Relaxed structures: Hf(0001) on Ti2N(111) (anti-rutile structure)

The metal film is strained to fit the substrate, and the learned potential PET-MAD placed it. DFT then relaxed the substrate's upper half and the film's two nearest planes, with the rest of the film rigid.

The substrate's slab alone (16 N and 32 Ti atoms), relaxed in r2SCAN+rVV10:
48
Lattice="5.7764 0 0 -2.6216 11.1137 0 0 0 28.0247" pbc="T T F"
N 1.325 1.003 5.5
N 2.902 6.56 5.5
Ti 2.951 2.21 5.557
Ti -1.248 7.767 5.557
Ti 0.097 2.614 5.78
Ti 4.093 4.924 5.756
Ti 1.674 8.171 5.78
Ti -0.106 10.481 5.756
Ti 1.266 5.348 5.914
Ti 2.843 10.905 5.914
N 4.2 3.179 6.795
N 0.001 8.736 6.795
Ti 1.385 1.049 7.736
Ti 2.963 6.606 7.736
Ti 4.272 1.461 7.94
Ti 2.549 3.717 7.915
N 1.295 5.35 7.95
Ti 0.073 7.018 7.94
Ti -1.65 9.274 7.915
N 2.872 10.907 7.95
Ti -0.355 4.132 8.15
Ti 1.222 9.689 8.15
N 2.622 1.981 9.091
N -1.577 7.538 9.091
Ti 1.422 5.349 10.008
Ti 2.999 10.906 10.008
Ti 0.918 2.488 10.158
N -0.259 4.174 10.23
Ti 2.495 8.045 10.158
N 1.319 9.73 10.23
Ti 2.734 0.312 10.333
Ti 4.311 5.869 10.333
Ti 3.797 3.015 10.402
Ti -0.402 8.572 10.402
N 0.916 0.871 11.376
N 2.494 6.428 11.376
Ti 4.879 1.288 12.312
Ti -0.188 4.096 12.278
Ti 0.68 6.845 12.312
Ti 1.389 9.653 12.278
Ti 2.891 4.781 12.496
Ti -1.308 10.338 12.496
Ti 2.164 1.947 12.594
N 3.877 3.029 12.611
Ti 3.742 7.504 12.594
N -0.322 8.586 12.611
N 3.144 0.238 12.673
N -1.055 5.795 12.673

The strained film alone (28 Hf atoms), relaxed in r2SCAN+rVV10:
28
Lattice="5.7764 0 0 -2.6216 11.1137 0 0 0 28.0247" pbc="T T F"
Hf 2.975 0.352 15.117
Hf 0.125 1.94 15.117
Hf 3.051 3.527 15.117
Hf 0.201 5.115 15.117
Hf 3.127 6.703 15.117
Hf 0.277 8.29 15.117
Hf 3.203 9.878 15.117
Hf 1.12 0.319 17.447
Hf 4.047 1.907 17.447
Hf 1.196 3.494 17.447
Hf 4.123 5.082 17.447
Hf 1.273 6.67 17.447
Hf -1.577 8.257 17.447
Hf 1.349 9.845 17.447
Hf 2.939 0.373 20.029
Hf 0.089 1.961 20.029
Hf 3.015 3.549 20.029
Hf 0.165 5.136 20.029
Hf 3.092 6.724 20.029
Hf 0.242 8.312 20.029
Hf 3.168 9.899 20.029
Hf 1.014 0.373 22.543
Hf 3.94 1.961 22.543
Hf 1.09 3.549 22.543
Hf 4.016 5.136 22.543
Hf 1.166 6.724 22.543
Hf -1.684 8.312 22.543
Hf 1.242 9.899 22.543
